Relaxed surfaces of KLiO (P63/mmc)

Miller indices refer to the conventional cell with roughly a = 3.4 Å, c = 8.9 Å. A slab's termination, or an adsorbate's site, needn't be the most stable one. Unless it was free, the lattice is the bulk crystal's, which may come from another functional.

A (0001) slab (8 K, 8 Li and 8 O atoms), relaxed in r2SCAN:
24
Lattice="3.4152 0 0 0 5.9153 0 0 0 31.8387" pbc="T T F"
K 0 5.78 8.137
Li 0 2.147 9.6
O 1.708 0.932 9.656
Li 1.708 4.702 9.905
O 0 3.971 10.035
K 0 0.073 11.812
K 1.708 2.875 11.91
Li 1.708 0.955 13.925
O 0 1.967 13.928
Li 0 3.974 13.852
O 1.708 4.93 13.852
K 1.708 2.973 15.887
K 0 5.9 15.951
O 1.708 0.991 17.911
Li 0 2.003 17.914
O 0 3.943 17.987
Li 1.708 4.899 17.987
K 0 0.083 19.929
K 1.708 2.884 20.027
O 1.708 4.903 21.803
Li 0 4.171 21.933
Li 1.708 0.811 22.239
O 0 2.025 22.183
K 1.708 3.093 23.702
